Relaxed structures from a DFT study of the reaction Ga (second layer) + Ge (top layer) → Ga (top layer) + Ge (second layer) (direct exchange between the top two layers; the two bonded atoms swap places directly, with no adatom or vacancy to help) on clean Ge(001)-2×1

They can include metastable forms and reference structures, such as a clean host or a free molecule. Learned potentials proposed many of the starting structures, and made any amorphous part.

A slab (GaGe111H32, net moment 1 μB), relaxed in r2SCAN+rVV10 with the first 64 atoms held:
144
Lattice="16.001 0 0 0 16.001 0 0 0 22.5" pbc="T T F"
H 2 0.829 6
H 6 0.829 6
H 10.001 0.829 6
H 14.001 0.829 6
H 2 3.171 6
H 6 3.171 6
H 10.001 3.171 6
H 14.001 3.171 6
H 2 4.829 6
H 6 4.829 6
H 10.001 4.829 6
H 14.001 4.829 6
H 2 7.171 6
H 6 7.171 6
H 10.001 7.171 6
H 14.001 7.171 6
H 2 8.83 6
H 6 8.83 6
H 10.001 8.83 6
H 14.001 8.83 6
H 2 11.172 6
H 6 11.172 6
H 10.001 11.172 6
H 14.001 11.172 6
H 2 12.83 6
H 6 12.83 6
H 10.001 12.83 6
H 14.001 12.83 6
H 2 15.172 6
H 6 15.172 6
H 10.001 15.172 6
H 14.001 15.172 6
Ge 2 2 7
Ge 6 2 7
Ge 10.001 2 7
Ge 14.001 2 7
Ge 2 6 7
Ge 6 6 7
Ge 10.001 6 7
Ge 14.001 6 7
Ge 2 10.001 7
Ge 6 10.001 7
Ge 10.001 10.001 7
Ge 14.001 10.001 7
Ge 2 14.001 7
Ge 6 14.001 7
Ge 10.001 14.001 7
Ge 14.001 14.001 7
Ge 0 2 8.414
Ge 4 2 8.414
Ge 8.001 2 8.414
Ge 12.001 2 8.414
Ge 0 6 8.414
Ge 4 6 8.414
Ge 8.001 6 8.414
Ge 12.001 6 8.414
Ge 0 10.001 8.414
Ge 4 10.001 8.414
Ge 8.001 10.001 8.414
Ge 12.001 10.001 8.414
Ge 0 14.001 8.414
Ge 4 14.001 8.414
Ge 8.001 14.001 8.414
Ge 12.001 14.001 8.414
Ge 7.984 -0.002 9.817
Ge 12.066 0 9.821
Ge 15.992 -0.001 9.82
Ge 4.015 3.999 9.823
Ge 7.952 4.004 9.834
Ge 12.021 4.003 9.826
Ge 15.935 4 9.823
Ge 4.053 8.006 9.817
Ge 7.976 7.999 9.831
Ge 12.039 7.993 9.84
Ge 15.98 8.003 9.822
Ge 4.021 12 9.828
Ge 7.939 12.001 9.824
Ge 12.019 12.003 9.823
Ge 15.945 12.001 9.82
Ge 4.059 15.999 9.817
Ge 2.034 -0.001 11.143
Ge 1.967 3.998 11.139
Ge 2.024 8.002 11.139
Ge 1.973 11.998 11.144
Ge 9.973 11.997 11.141
Ge 10.028 15.992 11.132
Ge 9.989 4.022 11.164
Ge 10.003 7.975 11.184
Ge 14.038 0 11.322
Ge 5.973 4.021 11.324
Ge 13.975 4.007 11.337
Ge 6.009 8.005 11.322
Ge 14.024 8.002 11.327
Ge 5.979 11.993 11.339
Ge 13.981 12.003 11.32
Ge 6.026 15.993 11.315
Ge 2.01 1.999 12.532
Ge 10.062 1.998 12.509
Ge 1.973 5.999 12.521
Ge 2.01 9.999 12.536
Ge 10.01 10.007 12.535
Ge 2.007 13.999 12.53
Ge 10.012 14 12.528
Ge 10.006 5.971 12.636
Ge 5.978 2.002 12.755
Ge 14.02 1.993 12.784
Ge 5.953 6.016 12.782
Ge 14.006 6.014 12.801
Ge 6.024 9.994 12.806
Ge 14.018 10.008 12.779
Ge 6 14.003 12.79
Ge 14.019 14 12.78
Ge 3.917 1.873 14.133
Ge 11.937 1.872 14.108
Ge 8.079 1.985 14.072
Ge 0.098 2.129 14.123
Ge 0.084 5.872 14.123
Ge 3.876 6.138 14.098
Ge 3.925 9.867 14.132
Ge 11.94 9.888 14.117
Ge 0.094 10.131 14.127
Ge 8.122 10.143 14.149
Ge 0.098 13.871 14.127
Ge 8.089 13.855 14.128
Ge 3.915 14.128 14.129
Ge 11.934 14.117 14.112
Ga 7.91 6.094 14.212
Ge 11.939 6.136 14.152
Ge 0.994 0.001 14.914
Ge 3.012 4.007 14.907
Ge 8.989 4.079 14.913
Ge 0.987 8 14.913
Ge 3.02 11.995 14.915
Ge 11.026 12.001 14.913
Ge 9.086 15.934 14.905
Ge 9.076 8.056 14.966
Ge 11.411 3.986 15.256
Ge 0.623 4.001 15.737
Ge 3.375 7.993 15.737
Ge 11.461 8.035 15.742
Ge 0.629 12 15.742
Ge 3.384 15.999 15.744
Ge 11.462 15.999 15.723
Ge 8.641 12.012 15.751

A slab (GaGe111H32, net moment 1 μB), relaxed in r2SCAN+rVV10 with the first 64 atoms held:
144
Lattice="16.001 0 0 0 16.001 0 0 0 22.5" pbc="T T F"
H 2 0.829 6
H 6 0.829 6
H 10.001 0.829 6
H 14.001 0.829 6
H 2 3.171 6
H 6 3.171 6
H 10.001 3.171 6
H 14.001 3.171 6
H 2 4.829 6
H 6 4.829 6
H 10.001 4.829 6
H 14.001 4.829 6
H 2 7.171 6
H 6 7.171 6
H 10.001 7.171 6
H 14.001 7.171 6
H 2 8.83 6
H 6 8.83 6
H 10.001 8.83 6
H 14.001 8.83 6
H 2 11.172 6
H 6 11.172 6
H 10.001 11.172 6
H 14.001 11.172 6
H 2 12.83 6
H 6 12.83 6
H 10.001 12.83 6
H 14.001 12.83 6
H 2 15.172 6
H 6 15.172 6
H 10.001 15.172 6
H 14.001 15.172 6
Ge 2 2 7
Ge 6 2 7
Ge 10.001 2 7
Ge 14.001 2 7
Ge 2 6 7
Ge 6 6 7
Ge 10.001 6 7
Ge 14.001 6 7
Ge 2 10.001 7
Ge 6 10.001 7
Ge 10.001 10.001 7
Ge 14.001 10.001 7
Ge 2 14.001 7
Ge 6 14.001 7
Ge 10.001 14.001 7
Ge 14.001 14.001 7
Ge 0 2 8.414
Ge 4 2 8.414
Ge 8.001 2 8.414
Ge 12.001 2 8.414
Ge 0 6 8.414
Ge 4 6 8.414
Ge 8.001 6 8.414
Ge 12.001 6 8.414
Ge 0 10.001 8.414
Ge 4 10.001 8.414
Ge 8.001 10.001 8.414
Ge 12.001 10.001 8.414
Ge 0 14.001 8.414
Ge 4 14.001 8.414
Ge 8.001 14.001 8.414
Ge 12.001 14.001 8.414
Ge 4.021 0 9.828
Ge 7.94 0 9.824
Ge 15.945 -0.001 9.82
Ge 4.053 3.994 9.818
Ge 7.975 4.003 9.832
Ge 12.037 4.008 9.842
Ge 15.979 3.998 9.822
Ge 4.015 8.001 9.822
Ge 7.951 7.998 9.833
Ge 12.021 7.998 9.825
Ge 15.936 8.001 9.823
Ge 4.059 12.002 9.817
Ge 7.985 12.003 9.818
Ge 12.067 12.001 9.82
Ge 15.993 12.002 9.82
Ge 12.019 15.998 9.823
Ge 1.973 0.001 11.144
Ge 9.974 0.009 11.141
Ge 2.023 3.999 11.139
Ge 1.967 8.002 11.139
Ge 2.035 12.002 11.144
Ge 10.03 12.017 11.132
Ge 10.001 4.033 11.187
Ge 9.989 7.985 11.16
Ge 5.979 0.005 11.339
Ge 6.008 3.993 11.323
Ge 14.023 3.997 11.326
Ge 5.973 7.976 11.324
Ge 13.975 7.993 11.337
Ge 6.026 12.005 11.315
Ge 14.039 12.001 11.322
Ge 13.981 15.998 11.321
Ge 2.009 2.001 12.533
Ge 10.008 1.998 12.536
Ge 1.972 6.001 12.523
Ge 2.011 10 12.53
Ge 10.062 10.01 12.505
Ge 2.008 14.002 12.533
Ge 10.013 14.009 12.531
Ge 10.004 6.042 12.639
Ge 6.022 2.003 12.809
Ge 14.017 1.991 12.781
Ge 5.952 5.982 12.782
Ge 14.006 5.986 12.798
Ge 5.978 9.995 12.756
Ge 14.022 10.007 12.784
Ge 6.002 13.995 12.788
Ge 14.019 14 12.779
Ge 0.095 1.866 14.126
Ge 3.922 2.132 14.13
Ge 11.937 2.111 14.117
Ge 3.877 5.861 14.099
Ge 11.941 5.859 14.15
Ge 0.082 6.126 14.124
Ge 0.1 9.869 14.123
Ge 8.081 9.996 14.07
Ge 3.917 10.127 14.133
Ge 11.937 10.131 14.106
Ge 3.918 13.872 14.131
Ge 11.936 13.884 14.115
Ge 0.096 14.127 14.128
Ge 8.09 14.133 14.128
Ge 8.12 1.84 14.153
Ga 7.908 5.886 14.215
Ge 3.019 0.003 14.915
Ge 0.985 3.997 14.913
Ge 8.989 7.9 14.914
Ge 3.012 7.992 14.907
Ge 0.995 11.997 14.915
Ge 9.085 12.049 14.901
Ge 11.026 15.997 14.918
Ge 9.079 3.924 14.966
Ge 11.412 8.011 15.244
Ge 3.373 4.006 15.737
Ge 11.463 3.963 15.745
Ge 0.623 7.997 15.737
Ge 3.386 12.001 15.744
Ge 11.46 12.001 15.724
Ge 0.628 15.998 15.742
Ge 8.639 15.973 15.754

A slab (GaGe111H32, net moment 1 μB), relaxed in r2SCAN+rVV10 with the first 64 atoms held:
144
Lattice="16.001 0 0 0 16.001 0 0 0 22.5" pbc="T T F"
H 2 0.829 6
H 6 0.829 6
H 10.001 0.829 6
H 14.001 0.829 6
H 2 3.171 6
H 6 3.171 6
H 10.001 3.171 6
H 14.001 3.171 6
H 2 4.829 6
H 6 4.829 6
H 10.001 4.829 6
H 14.001 4.829 6
H 2 7.171 6
H 6 7.171 6
H 10.001 7.171 6
H 14.001 7.171 6
H 2 8.83 6
H 6 8.83 6
H 10.001 8.83 6
H 14.001 8.83 6
H 2 11.172 6
H 6 11.172 6
H 10.001 11.172 6
H 14.001 11.172 6
H 2 12.83 6
H 6 12.83 6
H 10.001 12.83 6
H 14.001 12.83 6
H 2 15.172 6
H 6 15.172 6
H 10.001 15.172 6
H 14.001 15.172 6
Ge 2 2 7
Ge 6 2 7
Ge 10.001 2 7
Ge 14.001 2 7
Ge 2 6 7
Ge 6 6 7
Ge 10.001 6 7
Ge 14.001 6 7
Ge 2 10.001 7
Ge 6 10.001 7
Ge 10.001 10.001 7
Ge 14.001 10.001 7
Ge 2 14.001 7
Ge 6 14.001 7
Ge 10.001 14.001 7
Ge 14.001 14.001 7
Ge 0 2 8.414
Ge 4 2 8.414
Ge 8.001 2 8.414
Ge 12.001 2 8.414
Ge 0 6 8.414
Ge 4 6 8.414
Ge 8.001 6 8.414
Ge 12.001 6 8.414
Ge 0 10.001 8.414
Ge 4 10.001 8.414
Ge 8.001 10.001 8.414
Ge 12.001 10.001 8.414
Ge 0 14.001 8.414
Ge 4 14.001 8.414
Ge 8.001 14.001 8.414
Ge 12.001 14.001 8.414
Ge 7.975 -0.001 9.815
Ge 12.058 0.003 9.824
Ge 15.982 -0.001 9.821
Ge 4.014 3.999 9.822
Ge 7.96 4.002 9.828
Ge 12.028 4.001 9.822
Ge 15.941 3.999 9.822
Ge 4.062 8.003 9.822
Ge 7.986 8.002 9.829
Ge 12.046 7.996 9.84
Ge 15.984 8.002 9.823
Ge 4.019 12 9.828
Ge 7.944 12.001 9.829
Ge 12.012 12.003 9.827
Ge 15.941 12.001 9.82
Ge 4.05 15.998 9.814
Ge 1.971 4 11.143
Ge 2.031 8.003 11.14
Ge 1.969 11.998 11.141
Ge 2.025 15.998 11.141
Ge 10.014 15.997 11.133
Ge 9.996 4.028 11.157
Ge 10.013 8.022 11.181
Ge 9.974 11.997 11.157
Ge 5.983 4.003 11.313
Ge 13.98 4.003 11.332
Ge 6.027 8.017 11.327
Ge 14.029 8.003 11.329
Ge 5.977 11.987 11.336
Ge 13.976 11.997 11.32
Ge 6.015 15.978 11.309
Ge 14.029 15.995 11.327
Ge 1.998 1.997 12.528
Ge 10.048 2.01 12.515
Ge 2.001 6.002 12.527
Ge 2.002 10 12.535
Ge 1.999 13.999 12.529
Ge 10.008 14.011 12.533
Ge 10.025 6.002 12.589
Ge 9.969 10.026 12.576
Ge 5.952 1.985 12.743
Ge 14.012 1.992 12.785
Ge 5.985 6 12.765
Ge 14.006 6.004 12.792
Ge 6.033 10.002 12.818
Ge 13.997 10.006 12.786
Ge 5.994 13.994 12.791
Ge 14.006 13.992 12.783
Ge 3.902 1.863 14.131
Ge 8.037 1.922 14.072
Ge 11.924 1.862 14.115
Ge 0.09 2.126 14.125
Ge 0.091 5.874 14.118
Ge 3.912 6.137 14.12
Ge 11.931 9.85 14.146
Ge 3.923 9.866 14.122
Ge 0.083 10.128 14.123
Ge 8.08 13.828 14.13
Ge 0.087 13.865 14.125
Ge 3.907 14.122 14.127
Ge 11.921 14.09 14.121
Ge 8.019 6.103 14.168
Ge 11.941 6.165 14.154
Ge 8.094 10.085 14.195
Ge 8.993 4.008 14.816
Ge 3.017 4.005 14.904
Ge 0.986 8.002 14.913
Ge 3.011 11.988 14.911
Ge 11.004 11.967 14.921
Ge 9.084 15.893 14.918
Ge 0.983 15.995 14.913
Ga 9.192 8.081 15.086
Ge 11.403 4 15.236
Ge 0.628 4.003 15.732
Ge 3.379 8.003 15.739
Ge 0.622 11.995 15.738
Ge 3.374 15.991 15.744
Ge 11.463 15.983 15.732
Ge 11.598 8.003 15.822
Ge 8.623 11.993 15.751

A slab (GaGe111H32, net moment 1 μB), relaxed in r2SCAN+rVV10 with the first 64 atoms held:
144
Lattice="16.001 0 0 0 16.001 0 0 0 22.5" pbc="T T F"
H 2 0.829 6
H 6 0.829 6
H 10.001 0.829 6
H 14.001 0.829 6
H 2 3.171 6
H 6 3.171 6
H 10.001 3.171 6
H 14.001 3.171 6
H 2 4.829 6
H 6 4.829 6
H 10.001 4.829 6
H 14.001 4.829 6
H 2 7.171 6
H 6 7.171 6
H 10.001 7.171 6
H 14.001 7.171 6
H 2 8.83 6
H 6 8.83 6
H 10.001 8.83 6
H 14.001 8.83 6
H 2 11.172 6
H 6 11.172 6
H 10.001 11.172 6
H 14.001 11.172 6
H 2 12.83 6
H 6 12.83 6
H 10.001 12.83 6
H 14.001 12.83 6
H 2 15.172 6
H 6 15.172 6
H 10.001 15.172 6
H 14.001 15.172 6
Ge 2 2 7
Ge 6 2 7
Ge 10.001 2 7
Ge 14.001 2 7
Ge 2 6 7
Ge 6 6 7
Ge 10.001 6 7
Ge 14.001 6 7
Ge 2 10.001 7
Ge 6 10.001 7
Ge 10.001 10.001 7
Ge 14.001 10.001 7
Ge 2 14.001 7
Ge 6 14.001 7
Ge 10.001 14.001 7
Ge 14.001 14.001 7
Ge 0 2 8.414
Ge 4 2 8.414
Ge 8.001 2 8.414
Ge 12.001 2 8.414
Ge 0 6 8.414
Ge 4 6 8.414
Ge 8.001 6 8.414
Ge 12.001 6 8.414
Ge 0 10.001 8.414
Ge 4 10.001 8.414
Ge 8.001 10.001 8.414
Ge 12.001 10.001 8.414
Ge 0 14.001 8.414
Ge 4 14.001 8.414
Ge 8.001 14.001 8.414
Ge 12.001 14.001 8.414
Ge 7.989 0 9.824
Ge 12.055 0.002 9.83
Ge 15.986 -0.001 9.821
Ge 4.019 4 9.827
Ge 7.956 4.001 9.83
Ge 12.016 4 9.832
Ge 15.936 4 9.823
Ge 4.055 8.005 9.815
Ge 7.989 8.002 9.824
Ge 12.055 7.998 9.829
Ge 15.986 8.003 9.821
Ge 4.013 12.001 9.825
Ge 7.936 12.001 9.822
Ge 12.015 12 9.824
Ge 15.939 12.001 9.82
Ge 4.056 15.997 9.815
Ge 2.03 -0.001 11.14
Ge 1.969 4 11.141
Ge 2.03 8.002 11.141
Ge 1.967 12 11.143
Ge 9.967 12 11.142
Ge 10.024 0.012 11.163
Ge 9.98 3.998 11.175
Ge 10.024 7.988 11.162
Ge 14.032 0 11.323
Ge 5.986 4 11.326
Ge 13.976 4.001 11.336
Ge 6.021 8.016 11.308
Ge 14.033 8 11.323
Ge 5.97 12.001 11.329
Ge 13.975 12.001 11.325
Ge 6.021 15.985 11.308
Ge 2.002 1.999 12.529
Ge 2.002 6.002 12.528
Ge 2.002 10.001 12.533
Ge 10.006 10.003 12.535
Ge 2.002 14.002 12.53
Ge 10.005 13.998 12.533
Ge 10.032 2.005 12.58
Ge 10.034 5.993 12.577
Ge 5.981 1.977 12.758
Ge 14.004 1.989 12.788
Ge 5.981 6.023 12.758
Ge 14.005 6.012 12.79
Ge 6 10.001 12.789
Ge 14.01 10.001 12.781
Ge 6 14 12.791
Ge 14.009 14 12.782
Ge 3.914 1.865 14.119
Ge 11.941 1.904 14.147
Ge 8.024 1.97 14.144
Ge 0.09 2.129 14.118
Ge 0.091 5.87 14.118
Ge 8.026 6.032 14.14
Ge 3.913 6.137 14.119
Ge 11.94 6.1 14.146
Ge 3.915 9.872 14.128
Ge 11.928 9.882 14.121
Ge 0.09 10.127 14.128
Ge 8.085 10.165 14.132
Ge 8.087 13.84 14.131
Ge 0.09 13.871 14.126
Ge 3.912 14.131 14.127
Ge 11.925 14.123 14.121
Ge 0.988 0.001 14.911
Ge 3.025 4.001 14.902
Ge 0.989 7.997 14.912
Ge 9.058 8.08 14.9
Ge 3.014 12.001 14.914
Ge 11.023 12.003 14.916
Ge 9.059 15.924 14.9
Ga 9.049 4.001 14.994
Ge 11.479 4.002 15.357
Ge 3.379 0 15.74
Ge 11.433 0 15.727
Ge 0.633 3.999 15.729
Ge 3.38 8.001 15.741
Ge 11.433 8.003 15.726
Ge 0.623 12 15.74
Ge 8.633 12.002 15.755
